Relaxed structures from a DFT study of C on O's site in a stack of amorphous Al2O3 between TiN(001) electrodes

They can include metastable forms and reference structures, such as a clean host or a free molecule. Learned potentials proposed many of the starting structures, and made any amorphous part.

A periodic cell (Al68CN65O101Ti65), relaxed in r2SCAN:
300
Lattice="10.79 0 0 0 10.79 0 0.0712 -0.8978 25.9764" pbc="T T T"
N 6.667 0.211 0.037
N 8.285 2.704 0.029
Ti 10.26 3.089 0.024
N 0.827 7.685 0.021
N 9.116 9.334 0.03
Ti 8.686 0.598 0.068
Ti 2.065 1.418 0.094
Ti 5.485 6.482 0.052
N 7.467 6.896 0.066
Ti 9.506 7.311 0.051
Ti 2.876 8.144 0.093
Ti 7.117 8.962 0.12
Ti 0.347 9.685 0.114
Ti 4.634 10.621 0.092
N 3.73 3.961 2.046
Ti 3.314 6.029 2.014
Ti 6.637 0.233 2.14
N 8.718 0.635 2.116
Ti 10.791 1.065 2.115
N 2.071 1.469 2.104
Ti 4.141 1.893 2.053
N 6.22 2.301 2.076
Ti 8.289 2.716 2.137
N 10.367 3.125 2.085
Ti 1.653 3.551 2.056
Ti 5.805 4.381 2.092
N 7.876 4.785 2.098
Ti 9.95 5.187 2.088
N 1.239 5.612 2.066
N 5.395 6.45 2.102
Ti 7.46 6.853 2.142
N 9.542 7.268 2.135
Ti 0.841 7.669 2.126
N 2.904 8.103 2.116
Ti 4.984 8.526 2.091
N 7.053 8.94 2.12
N 0.418 9.757 2.143
Ti 2.492 10.172 2.083
N 4.565 10.604 2.11
Ti 9.133 9.337 2.168
N 6.644 0.225 4.237
Ti 8.719 0.64 4.186
N 10.78 1.053 4.214
Ti 2.076 1.467 4.187
N 4.151 1.888 4.194
Ti 6.224 2.301 4.225
N 8.3 2.708 4.212
Ti 10.37 3.133 4.207
N 1.656 3.546 4.192
Ti 3.734 3.959 4.189
N 5.806 4.375 4.19
Ti 7.876 4.788 4.227
N 9.957 5.2 4.2
Ti 1.251 5.621 4.216
N 3.316 6.032 4.192
Ti 5.38 6.445 4.199
N 7.468 6.865 4.236
Ti 9.546 7.265 4.247
N 0.826 7.686 4.244
Ti 2.906 8.106 4.203
N 4.979 8.524 4.193
Ti 0.42 9.759 4.237
N 2.489 10.182 4.199
Ti 4.553 10.609 4.196
Ti 7.054 8.936 4.255
N 9.127 9.353 4.267
N 4.564 -0.185 6.301
Ti 6.664 0.214 6.337
N 8.714 0.637 6.341
Ti 10.771 1.054 6.311
N 2.064 1.468 6.293
Ti 4.143 1.898 6.323
N 6.226 2.302 6.293
Ti 8.308 2.687 6.295
N 10.378 3.133 6.34
Ti 1.666 3.556 6.323
N 3.729 3.957 6.28
Ti 5.783 4.374 6.287
N 7.889 4.787 6.317
Ti 9.988 5.206 6.309
N 1.247 5.621 6.328
N 5.389 6.451 6.3
Ti 7.47 6.879 6.349
N 2.9 8.106 6.329
Ti 4.967 8.525 6.304
N 7.052 8.939 6.337
N 0.412 9.765 6.337
Ti 2.478 10.185 6.317
Ti 3.313 6.019 6.361
N 9.547 7.282 6.361
Ti 0.832 7.684 6.364
Ti 9.126 9.383 6.354
Ti 4.488 -0.24 8.34
Ti 2.025 1.407 8.319
Ti 6.29 2.382 8.305
Ti 3.8 3.954 8.315
Ti 7.895 4.762 8.329
Ti 5.391 6.439 8.327
N 10.802 1.063 8.445
N 8.308 2.729 8.449
Ti 10.296 3.175 8.419
N 5.819 4.377 8.405
N 9.956 5.226 8.408
Ti 1.208 5.648 8.362
Ti 9.56 7.221 8.376
Ti 2.948 8.178 8.41
N 4.977 8.527 8.423
Ti 6.975 8.931 8.367
Ti 0.465 9.777 8.375
N 6.598 0.233 8.493
N 4.149 1.898 8.489
N 1.648 3.563 8.49
N 9.153 9.308 8.524
N 2.476 10.196 8.45
N 3.35 6.024 8.577
N 7.466 6.845 8.57
N 0.823 7.679 8.637
Ti 8.794 0.685 8.678
O 4.618 -0.032 10.435
Al 6.631 0.453 10.437
O 2.188 1.591 10.443
Al 4.132 1.887 10.434
Al 1.634 3.47 10.429
O 3.519 3.879 10.429
C 8.592 0.437 10.541
O 6.072 2.283 10.478
O 10.61 3.576 10.513
Al 3.542 5.849 10.501
Al 7.19 6.783 10.482
O 2.831 8.143 10.54
O 7.218 8.69 10.462
O 7.877 5.001 10.598
O 5.388 6.383 10.6
Al 9.165 9.352 10.588
O 0.37 9.606 10.597
O 1.575 5.824 10.745
Al 0.938 7.784 10.711
O 9.717 7.519 10.891
Al 1.239 0.242 11.233
Al 6.859 3.652 11.349
Al 3.785 9.402 11.374
Al 9.387 4.38 11.456
O 8.38 2.997 12.048
Al 9.02 1.285 12.143
O 6.494 -0.035 12.183
O 0.046 1.151 12.164
O 4.35 1.897 12.245
O 1.706 3.447 12.237
Al 6.834 8.976 12.213
O 3.581 5.997 12.321
O 2.51 10.324 12.271
O 7.242 7.056 12.357
O 5.045 8.575 12.413
Al 5.342 6.467 12.536
O 5.965 4.595 12.579
Al 1.835 5.892 12.561
O 8.656 9.118 12.563
Al 9.137 7.279 12.749
O 1.021 7.53 12.675
O 9.775 5.489 12.844
Al 3.158 2.834 13.008
Al 5.532 0.948 13.23
Al 0.671 2.337 13.227
O 8.877 0.646 13.861
O 2.135 1.687 13.935
O 1.478 5.025 14.037
Al 2.702 -0.14 14.137
O 6.404 2.162 14.071
Al 5.745 3.718 14.079
O 4.508 -0.071 14.177
O 10.141 2.973 14.2
O 3.952 3.72 14.291
O 5.21 7.009 14.307
Al 1.352 8.307 14.257
Al 8.551 9.692 14.315
O 3.016 8.779 14.382
Al 4.817 8.838 14.409
Al 10.581 4.709 14.473
O 9.288 7.996 14.59
O 6.764 9.437 14.601
O 0.84 10.004 14.665
Al 9.078 1.66 15.305
O 6.28 4.753 15.414
Al 2.623 4.102 15.467
O 0.879 7.197 15.54
O 9.406 5.488 15.551
Al 4.934 5.955 15.629
O 3.204 5.693 15.934
O 2.687 0.48 16.021
O 0.932 3.997 16.07
Al 9.949 7.18 16.099
O 8.378 -0.03 16.192
Al 0.974 0.098 16.162
Al 7.949 4.737 16.195
O 8.121 2.903 16.306
O 4.908 9.101 16.333
Al 6.433 10.122 16.28
O 10.584 1.438 16.371
O 5.799 1.048 16.66
Al 4.019 1.354 16.77
O 3.472 3.08 16.867
Al 1.813 6.275 16.914
O 9.871 8.65 17.23
Al 0.348 2.891 17.263
O 5.167 6.536 17.252
Al 6.823 2.278 17.431
Al 4.2 8.028 17.537
O 7.762 5.723 17.582
O 2.443 7.835 17.644
O 0.167 6.577 17.735
O 1.061 -0.572 17.816
Al 8.793 9.935 17.777
O 7.076 9.461 17.866
Al 0.734 8.425 18.091
O 6.016 3.666 18.168
Al 6.2 5.465 18.221
O 1.935 5.008 18.271
O 3.833 0.782 18.419
O 1.524 2.237 18.412
O 10.053 3.785 18.363
Al 2.844 3.522 18.575
Al 2.085 0.58 18.671
O 7.891 1.516 18.735
Al 0.175 5.297 19.022
O 4.785 8.132 19.2
Al 8.915 2.86 19.363
Al 6.329 8.929 19.368
O 9.283 9.982 19.529
O 5.485 5.533 19.833
O 0.477 8.343 19.854
O 9.642 6.181 20.022
O 5.712 1.933 20.121
O 3.723 3.373 20.104
O 5.761 -0.452 20.198
Al 4.316 0.747 20.218
Al 6.98 0.819 20.229
Al 5.687 3.705 20.172
O 7.782 3.89 20.193
O 7.545 8.012 20.2
Al 9.433 8.029 20.239
O 2.458 0.253 20.282
O 10.034 1.974 20.418
O 0.943 4.504 20.526
Al 4.567 6.893 20.503
O 2.815 6.809 20.622
Al 9.664 0.274 20.937
Al 8.688 5.129 21.093
Al 1.714 8.132 21.111
Al 0.247 3.105 21.432
O 7.994 0.387 21.589
Al 1.843 5.583 21.596
O 5.368 7.571 21.897
O 0.18 0.046 22.029
Al 2.027 0.406 21.987
O 3.964 1.12 21.992
Al 3.751 3.104 22.044
O 5.541 3.724 21.998
Al 7.294 7.695 21.994
O 9.193 8.174 22.004
O 1.725 2.363 22.067
O 9.764 4.137 22.091
O 7.499 5.916 22.088
O 2.408 9.35 22.098
O 0.879 6.948 22.161
O 3.168 4.84 22.428
Al 6.601 4.677 23.078
Al 10.398 7.627 23.201
Al 7.407 -0.205 23.292
O 6.849 8.818 23.356
Al 5.07 8.133 23.635
Al 4.413 0.878 23.795
O 6.202 0.968 23.82
Al 10.726 0.116 23.891
O 1.995 0.364 23.866
O 3.555 2.662 23.858
O 0.964 4.371 23.861
Al 9.843 4.474 23.885
Al 3.671 5.616 23.92
O 5.439 5.696 23.932
O 3.291 7.392 23.854
Al 2.47 9.193 23.904
O 4.299 9.768 23.907
O 8.971 -0.237 24.018
O 10.674 1.988 23.968
Al 1.609 2.645 23.959
O 7.991 4.04 23.972
O 9.692 6.276 24.009
O 0.529 8.959 23.986
N 3.372 5.155 25.721
N 4.227 0.963 25.829
N 5.13 7.701 25.793
N 10.856 0.121 25.938
N 1.729 2.611 25.908
N 5.877 3.479 25.916
N 9.985 4.277 25.881
N 2.536 9.26 25.895
Ti 6.36 1.403 25.952
Ti 3.889 3.045 25.959
Ti 7.879 3.864 25.953
Ti 1.259 4.775 25.955
